Relaxed surfaces of SnIn2 (P-3m1)

Miller indices refer to the conventional cell with roughly a = 3.3 Å, c = 8.2 Å. A slab's termination, or an adsorbate's site, needn't be the most stable one. Unless it was free, the lattice is the bulk crystal's, which may come from another functional.

A (0001) slab (4 In and 2 Sn atoms), relaxed in r2SCAN+rVV10:
6
Lattice="3.334 0 0 -1.667 2.8873 0 0 0 27.9253" pbc="T T F"
In 1.667 0.962 7.252
Sn 0 0 9.959
In 0 1.925 12.642
In 1.667 0.962 15.283
Sn 0 0 17.967
In 0 1.925 20.673

A (01-12) slab (14 In and 7 Sn atoms), relaxed in r2SCAN+rVV10:
21
Lattice="3.334 0 0 0 9.9909 0 0 0 30.046" pbc="T T F"
In 1.667 2.776 7.324
Sn 0 0.016 8.101
In 1.667 7.276 8.699
In 0 4.554 9.502
Sn 1.667 1.675 10.352
In 0 8.869 11.111
In 1.667 6.115 11.865
Sn 0 3.319 12.67
In 1.667 0.518 13.463
In 0 7.736 14.212
Sn 1.667 5.006 15.023
In 0 2.277 15.834
In 1.667 9.495 16.583
Sn 0 6.694 17.375
In 1.667 3.898 18.181
In 0 1.144 18.935
Sn 1.667 8.338 19.694
In 0 5.459 20.544
In 1.667 2.737 21.347
Sn 0 0.006 21.945
In 1.667 7.237 22.722

A (10-12) slab (14 In and 7 Sn atoms), relaxed in r2SCAN+rVV10:
21
Lattice="3.334 0 0 0 9.9909 0 0 0 28.4788" pbc="T T F"
In 0 3.246 7.071
In 0 9.857 7.056
Sn 0 6.539 7.245
In 1.667 1.564 9.45
Sn 1.667 4.908 9.464
In 1.667 8.263 9.486
Sn 0 3.22 11.879
In 0 6.613 11.868
In 0 9.917 11.886
Sn 1.667 1.647 14.239
In 1.667 4.982 14.22
In 1.667 8.302 14.259
Sn 0 0.073 16.6
In 0 3.367 16.592
In 0 6.671 16.611
In 1.667 1.73 19.028
In 1.667 5.022 18.993
Sn 1.667 8.376 19.015
Sn 0 6.746 21.234
In 0 0.048 21.408
In 0 3.428 21.423

A (10-10) slab (20 In and 10 Sn atoms), relaxed in r2SCAN+rVV10 with the first 12 atoms held:
30
Lattice="3.334 0 0 0 16.3061 0 0 0 28.7765" pbc="T T F"
In 1.667 5.437 11.982
In 1.667 13.59 11.982
Sn 0 0 12.945
Sn 0 8.153 12.945
In 1.667 2.716 13.907
In 1.667 10.869 13.907
In 0 5.437 14.869
In 0 13.59 14.869
Sn 1.667 0 15.832
Sn 1.667 8.153 15.832
In 0 2.716 16.794
In 0 10.869 16.794
Sn 0 16.16 7.457
In 1.667 2.615 8.135
In 1.667 10.7 8.342
In 0 5.337 9
In 0 13.443 8.97
Sn 1.667 8.021 10.052
Sn 1.667 16.287 10.128
In 0 2.755 11.041
In 0 10.877 11.143
In 1.667 13.582 17.634
In 1.667 5.398 17.736
Sn 0 8.172 18.649
Sn 0 0.132 18.725
In 1.667 2.816 19.776
In 1.667 11.016 19.807
In 0 13.759 20.434
In 0 5.538 20.642
Sn 1.667 8.299 21.319

A (10-11) slab (12 In and 6 Sn atoms), relaxed in r2SCAN+rVV10 with the first 8 atoms held:
18
Lattice="3.334 0 0 1.667 8.6492 0 0 0 29.7638" pbc="T T F"
In 1.667 3.519 11.707
In 1.667 0.311 12.613
Sn 3.334 5.758 13.521
In 3.334 2.555 14.429
In 1.667 7.997 15.335
Sn 1.667 4.794 16.243
In 1.667 1.591 17.15
In 3.334 7.033 18.057
In 1.698 1.649 7.336
Sn 3.355 7.224 8.135
In 3.34 4.166 8.809
In 3.35 1.067 10.011
Sn 1.682 6.594 10.747
Sn 3.319 3.958 19.017
In 3.318 0.835 19.753
In 1.661 6.385 20.955
Sn 1.646 3.327 21.629
In 1.636 0.253 22.428

A (11-20) slab (20 In and 10 Sn atoms), relaxed in r2SCAN+rVV10:
30
Lattice="5.7746 0 0 0 8.153 0 0 0 29.3428" pbc="T T F"
Sn 2.887 0 7.403
In 4.767 2.738 7.394
In 1.007 5.415 7.394
Sn 0 0 8.692
In 1.904 2.692 8.857
In 3.871 5.461 8.857
Sn 2.887 0 10.538
In 4.733 2.776 10.639
In 1.042 5.377 10.639
Sn 0 0 11.859
In 1.862 2.648 12.203
In 3.913 5.505 12.203
In 4.717 2.721 13.882
In 1.058 5.432 13.882
Sn 2.887 0 14.014
Sn 0 0 15.329
In 1.829 2.721 15.461
In 3.945 5.432 15.461
In 4.749 2.648 17.14
In 1.025 5.505 17.14
Sn 2.887 0 17.484
In 1.845 2.776 18.704
In 3.929 5.377 18.704
Sn 0 0 18.805
In 4.791 2.692 20.486
In 0.984 5.461 20.486
Sn 2.887 0 20.651
Sn 0 0 21.939
In 1.88 2.738 21.949
In 3.895 5.415 21.949
